Relaxed structures from a DFT study of the aqueous equilibrium [Cu(H2O)6]²⁺ + Br⁻ ⇌ [CuBr(H2O)4]⁺ + 2 H2O

They can include metastable forms and fragments. Learned potentials proposed many of the starting structures.

A dissolved species (1 Br, 1 Cu, 8 H and 4 O atoms, charge +1, doublet), relaxed in B3LYP-D4 in a continuum of water:
14
pbc="F F F"
Cu 0.01 0.064 -0.565
Br 1.526 -0.273 -2.416
O -0.656 -1.836 -0.688
O -1.617 0.436 0.643
O 0.297 2.058 -0.615
O 1.29 -0.243 1.269
H 0.361 2.462 0.268
H -0.757 -2.266 0.18
H -2.37 -0.161 0.496
H 0.796 -0.64 2.005
H 1.113 2.31 -1.08
H -0.056 -2.408 -1.197
H -1.981 1.335 0.571
H 2.044 -0.839 1.13

A dissolved species (1 Br, 1 Cu, 10 H and 5 O atoms, charge +1, doublet), relaxed in B3LYP-D4 in a continuum of water:
17
pbc="F F F"
Cu -0.326 -0.028 0.056
Br -2.63 -0.72 0.428
O -0.576 2.329 0.307
O 0.554 -2.199 -0.335
O 1.65 0.529 -0.218
O 0.099 -0.112 2.051
O -0.661 0.226 -1.941
H -0.881 2.551 1.2
H -1.275 2.661 -0.278
H -0.144 -2.865 -0.24
H 1.212 -2.442 0.336
H 1.709 1.48 -0.409
H 2.088 0.084 -0.963
H -0.492 -0.709 2.54
H 0.999 -0.443 2.216
H 0.093 -0.051 -2.489
H -1.42 -0.292 -2.26

A dissolved species (1 Br, 1 Cu, 6 H and 3 O atoms, charge +1, doublet), relaxed in B3LYP-D4 in a continuum of water:
11
pbc="F F F"
Cu 0.033 0.416 -0.101
Br 0.429 2.676 -0.757
O -0.899 0.001 -1.808
O 0.965 0.672 1.639
O -0.39 -1.451 0.528
H -0.693 -0.868 -2.197
H -0.75 0.656 -2.513
H 0.516 0.282 2.411
H 1.142 1.601 1.867
H 0.291 -1.879 1.075
H -0.646 -2.106 -0.144

A dissolved species (1 Br, 1 Cu, 10 H and 5 O atoms, charge +1, doublet), relaxed in B3LYP-D4 in a continuum of water:
17
pbc="F F F"
Cu -0.109 0.008 -0.322
Br -0.118 0.282 -2.738
O 1.727 -0.889 -0.359
O -1.059 -2.168 -0.164
O -2.003 0.755 -0.162
O -0.127 -0.167 1.74
O 0.812 2.142 0.148
H 2.217 -0.696 -1.176
H 2.304 -0.597 0.368
H -1.943 -2.191 -0.563
H -0.543 -2.808 -0.679
H -2.087 1.374 0.583
H -2.278 1.254 -0.95
H 0.682 0.151 2.174
H -0.211 -1.101 1.997
H 1.564 2.108 0.76
H 1.173 2.545 -0.658

A dissolved species with 12 outer waters (1 Br, 1 Cu, 34 H and 17 O atoms, charge +1, doublet), relaxed in B3LYP-D4 in a continuum of water:
53
pbc="F F F"
Cu -0.634 0.273 0.512
Br -3.032 -0.282 1.06
O -0.787 2.621 1.077
O -0.073 -2.037 -0.194
O 1.392 0.552 0.015
O 0.008 -0.097 2.366
O -1.187 0.799 -1.326
H -0.984 2.777 2.033
H -1.578 2.911 0.572
H -0.885 -2.552 -0.389
H 0.334 -2.424 0.608
H 1.58 1.515 -0.108
H 1.546 0.115 -0.862
H -0.68 -0.051 3.073
H 0.43 -0.993 2.425
H -0.475 1.248 -1.863
H -1.561 0.061 -1.901
O 1.418 3.24 -0.293
H 0.621 3.216 0.299
H 2.035 3.887 0.08
O -2.134 -1.089 -2.897
H -1.35 -1.309 -3.457
H -2.291 -1.869 -2.325
O 1.632 -1.146 -2.085
H 1.027 -1.632 -1.47
H 2.527 -1.527 -1.923
O -2.009 0.278 4.159
H -2.146 -0.221 4.98
H -2.728 0.012 3.555
O -2.786 3.02 -0.823
H -3.681 2.78 -0.54
H -2.377 2.174 -1.116
O 4.096 -2.107 -1.269
H 3.981 -1.708 -0.375
H 4.859 -1.65 -1.654
O 0.624 2.19 -2.732
H 1.011 2.692 -1.98
H 1.341 1.618 -3.045
O 1.31 -2.451 2.175
H 2.19 -2.07 1.935
H 1.464 -3.106 2.872
O -2.574 -2.987 -0.871
H -3.009 -3.853 -0.829
H -3.042 -2.417 -0.229
O 3.376 -0.997 1.167
H 3.999 -0.527 1.742
H 2.729 -0.32 0.855
O 0.172 -1.414 -4.365
H 0.33 -2.283 -4.763
H 0.802 -1.357 -3.603
O -1.26 2.924 3.753
H -1.978 3.539 3.965
H -1.596 2.037 4.01

A dissolved species with 12 outer waters (1 Br, 1 Cu, 32 H and 16 O atoms, charge +1, doublet), relaxed in B3LYP-D4 in a continuum of water:
50
pbc="F F F"
Cu -0.098 0.669 -0.896
Br 1.424 0.275 -2.845
O -0.95 -1.098 -1.095
O -1.88 1.373 -0.099
O 0.536 2.548 -0.774
O 1.157 -0.016 0.86
H 0.442 2.91 0.16
H -1.473 -1.358 -0.287
H -2.684 0.784 -0.178
H 0.594 -0.375 1.59
H 1.511 2.635 -0.963
H -0.331 -1.868 -1.233
H -2.095 2.229 -0.555
H 1.722 -0.755 0.541
O -4.014 -0.238 -0.04
H -3.536 -1 0.363
H -4.321 -0.558 -0.902
O 0.583 -3.298 -1.35
H 1.441 -2.961 -1.009
H 0.681 -3.331 -2.331
O -1.276 -4.47 0.317
H -0.561 -4.147 -0.281
H -0.824 -5.007 0.986
O 2.757 -1.826 -0.477
H 2.84 -1.261 -1.268
H 3.663 -2.07 -0.23
O -2.267 -2.032 1.073
H -1.957 -2.958 0.912
H -1.704 -1.667 1.796
O -1.528 1.798 2.579
H -2.331 2.122 3.014
H -1.764 1.677 1.625
O 2.826 1.954 1.71
H 3.458 1.662 2.382
H 2.273 1.163 1.481
O 0.499 3.49 1.712
H 1.348 3.053 1.939
H -0.194 2.963 2.169
O -0.596 -0.732 2.823
H -0.32 -1.01 3.709
H -0.976 0.177 2.918
O 0.729 -2.865 -4.063
H 1.489 -3.197 -4.565
H 0.933 -1.924 -3.896
O 3.211 2.805 -0.877
H 3.615 2.098 -1.404
H 3.272 2.495 0.059
O -1.976 3.756 -1.364
H -2.333 3.755 -2.265
H -1.013 3.633 -1.471
